Relaxed structures from a DFT study of interstitial H near the interface of amorphous HfO2 on amorphous InGaZn4O7

They can include metastable forms and reference structures, such as a clean host or a free molecule. Learned potentials proposed many of the starting structures, and made any amorphous part.

A periodic cell (Ga11HHf40In11O157Zn44, charge -1), relaxed in r2SCAN:
264
Lattice="11 0 0 0 11 0 0 0 26.5684" pbc="T T T"
O 4.407 8.612 0.102
O 2.955 6.486 0.638
O 10.94 7.134 0.556
In 1.496 2.542 0.835
O 6.809 8.993 0.874
O 9.732 9.528 0.883
Zn 7.365 7.116 1.122
Zn 0.167 10.827 1.088
O 6.196 5.551 1.28
Zn 2.895 8.397 1.428
Zn 5.824 1.79 1.468
O 1.305 4.509 1.464
O 1.877 9.982 1.457
In 8.005 10.546 1.583
O 5.116 10.964 1.574
Zn 4.432 5.972 1.903
O 10.825 1.648 1.984
O 7.752 1.493 2.222
Zn 10.183 7.959 2.218
Zn 3.272 0.044 2.335
O 2.636 1.898 2.458
Zn 5.62 9.142 2.471
O 5.347 3.289 2.561
O 8.873 4.188 2.6
Ga 9.236 2.415 2.733
Zn 6.904 4.368 2.69
O 8.419 7.294 2.774
O 4.333 7.807 2.771
Zn 1.488 5.261 3.207
O 3.494 5.445 3.578
O 0.089 6.529 3.634
O 7.062 9.979 3.579
Zn 0.904 2.036 3.659
In 3.708 3.235 3.762
O 10.315 9.181 3.927
In 9.028 5.738 4.1
O 3.85 10.534 4.184
Zn 5.695 0.151 4.396
O 1.694 3.652 4.405
O 9.781 1.93 4.47
Ga 3.773 7.096 4.464
O 2.267 8.199 4.503
Zn 8.273 8.78 4.548
O 7.099 4.827 4.623
Zn 10.245 10.998 4.73
Ga 0.459 7.946 4.791
O 1.171 0.625 4.933
O 5.003 2.036 5.017
Ga 2.601 9.898 5.353
Zn 6.369 3.306 5.467
O 5.128 7.354 5.649
O 8.248 7.194 5.666
O 9.998 4.947 5.84
Zn 0.989 4.708 5.945
Zn 9.533 3.065 6.077
Zn 6.545 6.089 6.088
H 1.197 9.74 6.128
O 8.946 10.348 6.067
O 2.319 6.003 6.427
O 6.057 10.821 6.372
Ga 1.153 1.353 6.612
O 0.053 7.772 6.574
Zn 4.662 1.233 6.746
Zn 5.437 8.936 6.733
O 7.756 2.391 6.758
Ga 7.744 0.463 6.91
O 0.446 3.008 6.933
O 5.354 4.457 6.883
O 3.491 9.353 7.007
O 2.831 1.022 7.349
In 9.444 6.535 7.32
Zn 10.354 9.518 7.319
Zn 3.701 5.211 7.492
Zn 1.999 7.578 7.592
O 0.023 0.357 7.7
O 7.624 5.481 7.975
In 6.591 3.592 8.406
O 6.398 8.296 8.354
Ga 2.716 10.394 8.448
O 5.212 1.964 8.494
O 7.719 0.241 8.733
Zn 0.653 3.872 8.714
O 10.661 5.533 8.749
O 9.444 8.396 8.738
O 1.435 9.077 8.788
O 2.619 4.086 8.931
O 3.526 6.858 8.902
Zn 3.323 2.298 9.216
Ga 0.258 0.917 9.432
Zn 4.66 8.34 9.418
Zn 5.785 0.493 9.593
In 6.734 6.419 9.605
O 4.222 10.226 9.633
O 2.065 0.735 9.813
O 10.701 2.585 9.838
In 7.754 9.313 9.773
O 5.365 4.845 10.048
In 10.959 8.925 10.3
Zn 8.308 1.319 10.413
O 7.385 3.075 10.402
O 10.133 10.874 10.406
In 3.314 5.466 10.466
Ga 10.286 5.895 10.476
O 8.43 6.097 10.888
O 6.064 7.964 10.856
O 4.08 2.073 11.062
O 0.549 7.093 11.078
O 6.938 10.954 11.088
Zn 5.594 3.31 11.367
O 8.957 8.843 11.501
In 3.347 10.964 11.529
Zn 8.419 4.236 11.629
O 10.415 4.538 11.745
Zn 10.776 2.611 11.782
O 1.606 9.767 11.923
O 2.283 4.577 12.091
O 3.725 6.848 12.141
Zn 2.078 7.924 12.173
Zn 9.418 10.606 12.248
O 9.089 1.583 12.305
Zn 2.746 2.653 12.397
Zn 8.302 7.365 12.541
Ga 5.184 7.928 12.549
O 4.725 9.714 12.599
Zn 6.394 10.76 12.932
O 1.026 1.802 12.978
Zn 0.574 5.436 13.072
O 5.15 3.991 13.168
O 6.549 7.018 13.429
O 3.715 0.915 13.473
O 8.178 4.09 13.561
Zn 3.497 5.121 13.609
Zn 1.059 10.845 13.682
O 6.542 1.596 13.781
O 1.39 7.109 13.786
Ga 8.272 2.258 13.868
O 9.547 6.655 13.885
O 10.216 9.962 13.885
Zn 6.482 5.075 13.975
Zn 10.747 8.111 14.333
O 7.17 9.578 14.289
O 2.956 3.194 14.394
O 10.936 4.257 14.64
Zn 4.087 10.244 14.605
Hf 4.806 2.224 14.676
O 4.519 8.207 14.762
O 2.183 9.715 14.887
Hf 1.139 2.679 14.982
O 9.32 1.52 15.191
Hf 9.279 5.244 15.336
O 3.112 5.747 15.436
Hf 2.582 7.706 15.428
Hf 8.748 10.316 15.376
Hf 6.509 7.837 15.534
O 0.982 0.848 15.609
O 7.262 5.883 15.611
O 4.765 0.683 16.029
O 5.103 3.755 16.041
O 8.471 8.337 16.12
O 8.195 3.746 16.23
O 0.647 7.936 16.165
O 7.532 0.456 16.54
O 10.249 9.99 16.634
O 1.838 3.301 16.808
Hf 1.311 10.267 16.869
O 5.381 6.561 17.022
O 5.885 9.096 17.025
Hf 3.389 4.624 17.118
O 9.815 6.014 17.113
Hf 8.727 2.057 17.231
O 2.9 8.769 17.199
Hf 6.602 4.709 17.376
Hf 10.101 8.019 17.473
Hf 5.845 0.066 17.669
O 1.948 0.684 18.09
O 10.25 3.507 18.065
Hf 4.471 7.92 18.193
O 10.159 1.023 18.294
O 7.242 2.861 18.337
O 2.968 6.219 18.311
Hf 0.908 2.294 18.512
O 4.886 4.266 18.503
O 7.687 5.806 18.736
O 0.335 9.376 18.655
O 8.748 8.662 18.918
O 7.5 0.294 19.004
O 4.724 9.876 18.973
O 5.082 1.487 19.205
O 2.312 3.793 19.215
Hf 9.57 5.106 19.18
O 0.264 6.817 19.301
Hf 9.359 10.6 19.572
O 5.633 7.415 19.833
Hf 4.182 3.225 20.089
Hf 1.834 5.665 20.08
Hf 7.209 1.99 20.324
Hf 7.658 7.688 20.3
O 8.65 3.638 20.38
Hf 1.071 8.775 20.387
O 0.629 1.99 20.514
O 2.75 7.562 20.606
O 2.391 10.309 20.58
Hf 4.351 10.97 20.56
O 10.945 4.664 20.737
O 8.986 1.123 20.844
O 8.975 6.399 20.937
O 5.892 3.418 21.104
O 10.875 10.344 21.057
O 3.33 1.667 21.192
O 3.554 4.983 21.198
O 8.348 9.515 21.283
O 6.16 0.517 21.424
Hf 10.015 2.744 21.568
Hf 4.684 7.378 21.671
Hf 1.577 0.72 21.854
O 4.707 9.443 21.891
O 10.95 7.982 22.06
O 6.705 7.987 22.161
O 1.395 5.937 22.314
Hf 10.207 5.898 22.476
O 5.74 5.883 22.623
O 7.843 2.538 22.656
Hf 6.594 10.04 22.716
O 10.828 1.149 22.949
O 1.705 3.228 22.929
Hf 9.889 9.873 22.859
Hf 6.532 4.072 22.97
O 1.615 9.721 23.02
Hf 2.923 4.654 23.142
O 10.287 3.945 23.203
O 8.268 5.494 23.441
O 3.562 7.304 23.359
Hf 1.528 7.706 23.472
O 8.282 10.898 23.547
O 4.613 3.481 23.619
O 2.355 0.987 23.792
O 8.83 8.28 23.787
Hf 7.108 7.084 24.101
O 5.724 0.602 24.212
Hf 0.527 2.465 24.495
O 10.94 6.732 24.48
O 6.058 8.903 24.499
Hf 7.747 1.508 24.654
Hf 4.064 1.878 24.846
O 2.437 5.688 24.84
O 10.767 9.691 24.752
Zn 9.134 4.147 24.905
O 7.178 3.578 24.963
Hf 1.837 10.431 25.029
O 9.536 2.1 25.107
O 5.591 6.104 25.232
O 2.132 8.407 25.294
Hf 3.909 7.157 25.458
O 2.399 2.933 25.555
O 10.983 4.118 25.732
Hf 9.839 8.12 25.666
O 3.669 0.026 25.755
O 8.183 7.006 25.907
O 0.82 0.9 26.052
Hf 5.56 10.188 26.067
O 7.283 0.378 26.294
Zn 5.919 4.388 26.267
O 5.109 2.591 26.37
Hf 1.08 5.665 26.405

A periodic cell (Ga11HHf40In11O157Zn44, charge +1), relaxed in r2SCAN:
264
Lattice="11 0 0 0 11 0 0 0 26.5684" pbc="T T T"
O 4.401 8.629 0.115
O 2.955 6.49 0.641
O 10.958 7.122 0.572
In 1.432 2.542 0.833
O 6.801 8.975 0.871
O 9.724 9.494 0.894
Zn 0.159 10.79 1.04
Zn 7.331 7.104 1.097
O 6.164 5.545 1.318
Zn 2.83 8.387 1.346
Zn 5.896 1.812 1.408
O 1.311 4.503 1.482
O 5.174 10.992 1.497
O 1.841 9.966 1.562
In 7.998 10.53 1.554
Zn 4.394 5.989 1.921
O 10.821 1.587 2.011
Zn 3.329 0.096 2.084
Zn 10.178 7.924 2.196
O 7.758 1.444 2.322
Zn 5.552 9.181 2.422
O 2.589 1.866 2.467
O 5.356 3.238 2.59
O 8.864 4.122 2.688
Zn 6.888 4.355 2.693
Ga 9.265 2.358 2.772
O 8.418 7.247 2.788
O 4.27 7.833 2.79
Zn 1.455 5.188 3.235
O 3.436 5.469 3.64
O 7.047 9.955 3.56
Zn 0.943 1.85 3.694
In 3.696 3.214 3.739
O 0.084 6.481 3.701
O 10.261 9.138 3.95
O 3.994 10.581 3.96
In 8.997 5.693 4.132
Zn 5.793 0.26 4.333
O 1.687 3.524 4.442
Ga 3.719 7.156 4.446
Zn 8.195 8.641 4.381
O 9.922 1.859 4.51
O 7.031 4.87 4.621
O 2.195 8.318 4.639
Zn 10.09 10.918 4.71
Ga 0.394 7.907 4.829
O 4.987 2.047 5.043
Ga 2.673 10.071 5.026
O 1.235 0.302 5.068
Zn 6.319 3.351 5.486
O 8.144 7.21 5.692
O 4.98 7.418 5.751
Zn 0.945 4.621 5.927
O 9.946 4.935 5.893
Zn 9.507 3.032 6.102
Zn 6.451 6.103 6.091
O 8.895 10.419 6.146
O 6.029 10.835 6.34
O 2.136 5.974 6.533
Ga 1.16 1.316 6.65
O 10.966 7.899 6.602
O 7.719 2.424 6.745
Zn 5.731 8.947 6.652
Zn 4.647 1.252 6.765
H 3.208 8.593 6.811
O 3.297 9.56 6.809
O 0.397 2.939 6.945
O 5.325 4.534 6.9
Ga 7.68 0.522 6.958
In 9.37 6.568 7.332
O 2.828 1.029 7.392
Zn 10.148 9.549 7.41
Zn 3.651 5.274 7.494
O 0.141 0.236 7.744
O 7.64 5.481 8.027
Zn 1.494 7.19 7.975
In 6.546 3.634 8.44
O 6.353 8.304 8.359
O 5.205 1.987 8.484
Ga 2.562 10.415 8.525
Zn 0.666 3.907 8.712
O 10.87 5.734 8.703
O 7.655 0.251 8.762
O 9.367 8.377 8.798
O 1.412 8.991 8.841
O 2.613 4.093 8.935
O 3.435 6.858 8.908
Zn 3.308 2.312 9.228
Zn 4.61 8.317 9.437
Ga 0.201 0.959 9.451
Zn 5.699 0.519 9.636
In 6.742 6.436 9.647
O 4.146 10.209 9.57
O 10.673 2.643 9.8
In 7.685 9.335 9.844
O 2.004 0.754 9.85
O 5.365 4.859 10.047
O 7.37 3.106 10.412
In 10.927 8.985 10.386
O 10.065 10.916 10.397
Zn 8.235 1.333 10.454
In 3.326 5.458 10.496
Ga 10.313 5.943 10.46
O 8.466 6.127 10.869
O 6.041 7.991 10.855
O 4.094 2.049 11.04
O 0.549 7.135 11.086
O 6.866 10.979 11.109
Zn 5.596 3.308 11.398
O 8.937 8.889 11.536
In 3.324 10.961 11.548
Zn 8.435 4.266 11.63
O 10.436 4.563 11.695
Zn 10.771 2.637 11.776
O 1.572 9.775 11.914
O 2.287 4.565 12.094
O 3.726 6.865 12.119
Zn 2.085 7.938 12.181
O 9.075 1.617 12.303
Zn 9.4 10.656 12.287
Zn 2.755 2.641 12.41
Zn 8.322 7.388 12.572
Ga 5.169 7.938 12.6
O 4.708 9.726 12.585
O 1.015 1.809 12.961
Zn 6.365 10.781 12.972
Zn 0.554 5.447 13.084
O 5.137 4.002 13.169
O 6.566 7.017 13.412
O 3.711 0.929 13.463
O 8.179 4.108 13.548
Zn 3.477 5.109 13.63
Zn 1.045 10.861 13.705
O 6.538 1.622 13.786
O 1.4 7.107 13.782
Ga 8.271 2.282 13.889
O 9.576 6.651 13.876
O 10.217 9.965 13.887
Zn 6.479 5.08 13.974
Zn 10.76 8.117 14.345
O 7.174 9.582 14.284
O 2.947 3.192 14.402
O 10.922 4.253 14.621
Zn 4.078 10.254 14.618
Hf 4.802 2.233 14.692
O 4.532 8.197 14.714
O 2.187 9.707 14.872
Hf 1.128 2.681 14.987
O 9.331 1.521 15.186
Hf 9.279 5.25 15.344
O 3.11 5.745 15.443
Hf 2.588 7.703 15.427
Hf 8.752 10.313 15.386
Hf 6.517 7.837 15.537
O 0.993 0.842 15.598
O 7.265 5.883 15.608
O 4.761 0.676 16.02
O 5.1 3.759 16.042
O 8.48 8.33 16.113
O 8.193 3.741 16.214
O 0.658 7.923 16.165
O 7.534 0.46 16.535
O 10.262 9.982 16.631
O 1.821 3.307 16.807
Hf 1.323 10.267 16.873
O 5.384 6.568 17.014
O 5.884 9.098 17.014
Hf 3.38 4.624 17.128
O 9.818 6.01 17.12
Hf 8.73 2.059 17.23
O 2.915 8.777 17.183
Hf 6.601 4.71 17.375
Hf 10.115 8.014 17.479
Hf 5.847 0.065 17.667
O 1.951 0.691 18.087
O 10.243 3.503 18.067
Hf 4.474 7.919 18.193
O 10.162 1.018 18.29
O 7.247 2.868 18.333
O 2.969 6.226 18.31
Hf 0.906 2.296 18.513
O 4.887 4.268 18.5
O 7.686 5.812 18.737
O 0.355 9.371 18.651
O 8.757 8.661 18.917
O 7.502 0.293 18.998
O 4.734 9.874 18.972
O 5.091 1.487 19.206
O 2.315 3.797 19.211
Hf 9.567 5.102 19.183
O 0.265 6.816 19.303
Hf 9.361 10.6 19.567
O 5.631 7.404 19.831
Hf 4.186 3.225 20.087
Hf 1.839 5.668 20.077
Hf 7.207 1.985 20.315
Hf 7.659 7.673 20.284
O 8.645 3.634 20.387
Hf 1.074 8.772 20.389
O 0.624 1.992 20.516
O 2.751 7.561 20.609
O 2.395 10.307 20.575
Hf 4.356 10.968 20.559
O 10.942 4.663 20.746
O 8.983 1.117 20.846
O 8.978 6.393 20.934
O 5.895 3.412 21.108
O 10.873 10.338 21.054
O 3.33 1.666 21.183
O 3.567 4.994 21.192
O 8.344 9.51 21.288
O 6.164 0.512 21.429
Hf 10.007 2.737 21.571
Hf 4.686 7.366 21.666
Hf 1.579 0.72 21.837
O 4.716 9.431 21.882
O 10.946 7.972 22.072
O 6.713 7.962 22.152
O 1.401 5.937 22.317
Hf 10.215 5.885 22.461
O 7.854 2.526 22.669
O 5.727 5.875 22.66
Hf 6.605 10.017 22.693
O 1.723 3.242 22.941
Hf 9.887 9.864 22.852
O 10.835 1.141 22.953
Hf 6.536 4.061 22.967
O 1.614 9.715 23.008
Hf 2.945 4.666 23.136
O 10.3 3.933 23.216
O 8.274 5.479 23.432
O 3.561 7.31 23.361
Hf 1.527 7.7 23.473
O 4.618 3.474 23.627
O 8.278 10.877 23.559
O 2.366 0.991 23.779
O 8.833 8.262 23.794
Hf 7.114 7.066 24.093
O 5.714 0.593 24.241
Hf 0.531 2.471 24.481
O 10.958 6.711 24.503
O 6.048 8.881 24.489
Hf 7.76 1.509 24.635
O 2.461 5.687 24.85
O 10.769 9.674 24.752
Hf 4.052 1.886 24.853
Zn 9.134 4.143 24.906
O 7.176 3.576 24.969
Hf 1.828 10.434 24.989
O 9.541 2.096 25.113
O 5.602 6.117 25.265
O 2.137 8.418 25.3
Hf 3.924 7.172 25.445
O 2.384 2.919 25.576
Hf 9.845 8.093 25.653
O 3.648 0.029 25.777
O 10.983 4.1 25.764
O 8.194 6.976 25.915
Hf 5.564 10.197 26.023
O 0.816 0.88 26.057
O 7.283 0.405 26.309
Zn 5.905 4.402 26.253
O 5.091 2.618 26.382
Hf 1.09 5.654 26.394

A periodic cell (Ga11HHf40In11O157Zn44, net moment 1 μB), relaxed in r2SCAN:
264
Lattice="11 0 0 0 11 0 0 0 26.5684" pbc="T T T"
O 4.391 8.627 0.121
O 10.937 7.128 0.546
O 2.946 6.493 0.647
In 1.447 2.538 0.847
O 9.707 9.515 0.844
O 6.777 8.998 0.888
Zn 7.319 7.133 1.098
Zn 0.148 10.803 1.052
O 6.165 5.571 1.302
Zn 5.882 1.82 1.431
Zn 2.848 8.39 1.399
O 5.148 0.005 1.501
O 1.282 4.506 1.481
O 1.848 9.979 1.502
In 7.99 10.546 1.566
Zn 4.408 6.018 1.943
O 10.84 1.597 2.018
Zn 10.128 7.949 2.144
Zn 3.309 0.089 2.154
O 7.785 1.477 2.299
O 2.603 1.887 2.485
Zn 5.532 9.187 2.464
O 5.37 3.284 2.562
O 8.884 4.165 2.676
Zn 6.908 4.394 2.692
Ga 9.285 2.4 2.764
O 8.401 7.286 2.78
O 4.246 7.836 2.834
Zn 1.458 5.208 3.229
O 7.032 9.988 3.549
O 3.443 5.469 3.615
Zn 0.97 1.884 3.723
In 3.719 3.248 3.742
O 0.103 6.55 3.665
O 10.242 9.228 3.86
O 3.991 10.594 3.996
In 9.023 5.745 4.128
Zn 5.788 0.269 4.362
Zn 8.168 8.705 4.42
O 9.956 1.93 4.506
O 1.702 3.577 4.455
Ga 3.692 7.114 4.529
O 7.065 4.923 4.618
O 2.213 8.369 4.638
Ga 0.419 8.046 4.678
Zn 10.116 10.987 4.679
O 5.02 2.08 5.009
O 1.254 0.302 5.084
Ga 2.758 10.076 5.181
Zn 6.36 3.384 5.456
O 8.255 7.243 5.675
O 5.05 7.416 5.725
Zn 1.019 4.728 5.944
O 10.025 5.013 5.879
O 8.79 10.494 6.012
Zn 9.551 3.106 6.103
Zn 6.495 6.144 6.115
O 2.363 6.094 6.376
O 5.972 10.886 6.374
O 10.904 8.133 6.492
Ga 1.137 1.358 6.632
Zn 4.634 1.346 6.745
O 7.748 2.485 6.737
Zn 5.456 9.01 6.762
Ga 7.619 0.592 6.92
O 0.437 3.014 6.931
O 5.332 4.465 6.869
O 3.374 9.49 6.881
H 0.588 8.35 7.173
O 2.817 1.109 7.369
In 9.375 6.571 7.358
Zn 9.849 9.766 7.437
Zn 3.665 5.123 7.475
Zn 2.547 7.656 7.572
O 0.039 0.319 7.701
O 7.554 5.556 7.961
In 6.576 3.644 8.428
O 6.385 8.381 8.39
Ga 2.664 10.456 8.442
O 5.212 2.003 8.497
O 1.466 9 8.634
O 7.753 0.267 8.723
Zn 0.616 3.904 8.721
O 10.626 5.57 8.727
O 9.406 8.408 8.737
O 2.592 4.131 8.911
O 3.713 6.87 8.933
Zn 3.305 2.333 9.223
Ga 0.223 0.946 9.436
Zn 5.761 0.539 9.607
In 6.69 6.444 9.643
Zn 4.718 8.422 9.552
O 4.182 10.268 9.595
O 2.024 0.738 9.802
O 10.668 2.61 9.831
In 7.726 9.336 9.853
O 5.356 4.836 10.066
In 0.018 8.926 10.249
Zn 8.285 1.353 10.422
O 7.381 3.103 10.414
O 10.133 10.842 10.367
In 3.322 5.479 10.486
Ga 10.284 5.919 10.478
O 8.428 6.118 10.879
O 6.096 7.995 10.928
O 4.062 2.078 11.046
O 0.597 7.093 11.013
O 6.91 10.986 11.081
Zn 5.592 3.307 11.388
O 8.987 8.84 11.507
In 3.333 10.983 11.537
Zn 8.415 4.269 11.638
O 10.42 4.558 11.736
Zn 10.767 2.632 11.791
O 1.599 9.76 11.867
O 2.283 4.58 12.096
O 3.733 6.861 12.14
Zn 2.079 7.926 12.171
Zn 9.464 10.602 12.237
O 9.097 1.57 12.293
Zn 2.743 2.659 12.41
Zn 8.3 7.378 12.554
Ga 5.166 7.944 12.643
O 4.72 9.741 12.585
Zn 6.394 10.771 12.94
O 1.019 1.804 12.972
Zn 0.575 5.43 13.085
O 5.149 3.991 13.179
O 6.562 7.006 13.448
O 3.707 0.938 13.468
O 8.186 4.087 13.564
Zn 3.499 5.121 13.617
Zn 1.053 10.859 13.69
O 6.543 1.604 13.776
O 1.385 7.11 13.774
Ga 8.279 2.254 13.861
O 9.552 6.649 13.887
O 10.229 9.963 13.885
Zn 6.49 5.068 13.987
Zn 10.744 8.11 14.332
O 7.18 9.575 14.276
O 2.954 3.204 14.403
O 10.936 4.254 14.638
Zn 4.085 10.264 14.606
Hf 4.809 2.235 14.679
O 4.531 8.204 14.709
O 2.188 9.716 14.861
Hf 1.141 2.682 14.99
O 9.324 1.514 15.185
Hf 9.284 5.242 15.345
O 3.112 5.755 15.435
Hf 2.58 7.711 15.415
Hf 8.753 10.317 15.371
Hf 6.525 7.83 15.543
O 0.99 0.847 15.604
O 7.271 5.877 15.627
O 4.764 0.682 16.019
O 5.104 3.761 16.043
O 8.476 8.335 16.119
O 8.198 3.741 16.23
O 0.654 7.931 16.158
O 7.533 0.453 16.534
O 10.256 9.988 16.627
O 1.833 3.308 16.812
Hf 1.317 10.271 16.867
O 5.38 6.567 17.013
O 5.877 9.098 17.012
Hf 3.388 4.63 17.118
O 9.821 6.014 17.122
Hf 8.726 2.053 17.228
O 2.911 8.777 17.174
Hf 6.604 4.705 17.379
Hf 10.111 8.019 17.474
Hf 5.844 0.066 17.663
O 1.947 0.69 18.086
O 10.247 3.505 18.068
Hf 4.468 7.919 18.19
O 10.16 1.022 18.292
O 7.242 2.86 18.335
O 2.968 6.226 18.307
Hf 0.907 2.299 18.514
O 4.884 4.27 18.502
O 0.346 9.379 18.645
O 7.684 5.81 18.738
O 8.754 8.661 18.916
O 7.498 0.295 18.998
O 4.727 9.876 18.968
O 5.082 1.49 19.204
O 2.311 3.798 19.219
Hf 9.566 5.105 19.181
O 0.269 6.828 19.305
Hf 9.356 10.602 19.564
O 5.63 7.412 19.828
Hf 4.181 3.228 20.088
Hf 1.837 5.67 20.078
Hf 7.203 1.988 20.319
Hf 7.656 7.683 20.29
O 8.644 3.636 20.381
Hf 1.07 8.774 20.38
O 0.626 1.995 20.517
O 2.752 7.57 20.598
O 2.388 10.312 20.563
Hf 4.348 10.971 20.554
O 10.943 4.667 20.738
O 8.98 1.119 20.845
O 8.975 6.399 20.935
O 10.873 10.345 21.049
O 5.89 3.416 21.107
O 3.326 1.668 21.188
O 3.566 5.004 21.187
O 8.34 9.515 21.28
O 6.156 0.516 21.425
Hf 10.008 2.741 21.567
Hf 4.68 7.375 21.663
Hf 1.576 0.716 21.841
O 4.701 9.44 21.885
O 10.944 7.989 22.062
O 6.701 7.981 22.154
O 1.397 5.949 22.307
Hf 10.213 5.894 22.465
O 5.731 5.882 22.641
O 7.844 2.534 22.663
Hf 6.584 10.034 22.71
Hf 9.871 9.875 22.838
O 10.83 1.152 22.945
O 1.725 3.265 22.955
Hf 6.534 4.069 22.969
O 1.642 9.725 23.003
Hf 2.948 4.688 23.138
O 10.292 3.942 23.204
O 8.267 5.489 23.436
O 3.555 7.292 23.356
Hf 1.523 7.716 23.466
O 4.614 3.485 23.625
O 8.27 10.89 23.553
O 2.345 1.007 23.785
O 8.82 8.274 23.777
Hf 7.098 7.077 24.09
O 5.712 0.598 24.227
Hf 0.533 2.474 24.485
O 10.944 6.721 24.476
O 6.039 8.891 24.495
Hf 7.75 1.516 24.644
O 10.773 9.675 24.721
Hf 4.049 1.894 24.851
Zn 9.131 4.148 24.899
O 2.447 5.687 24.855
O 7.173 3.584 24.968
Hf 1.828 10.439 25
O 9.536 2.102 25.103
O 5.586 6.116 25.247
O 2.132 8.418 25.29
Hf 3.906 7.172 25.459
O 2.386 2.921 25.589
Hf 9.834 8.108 25.632
O 10.978 4.111 25.746
O 3.65 0.032 25.758
O 8.175 7.006 25.906
O 0.805 0.888 26.049
Hf 5.553 10.2 26.046
O 7.277 0.407 26.306
Zn 5.902 4.408 26.264
O 5.098 2.614 26.371
Hf 1.081 5.657 26.402
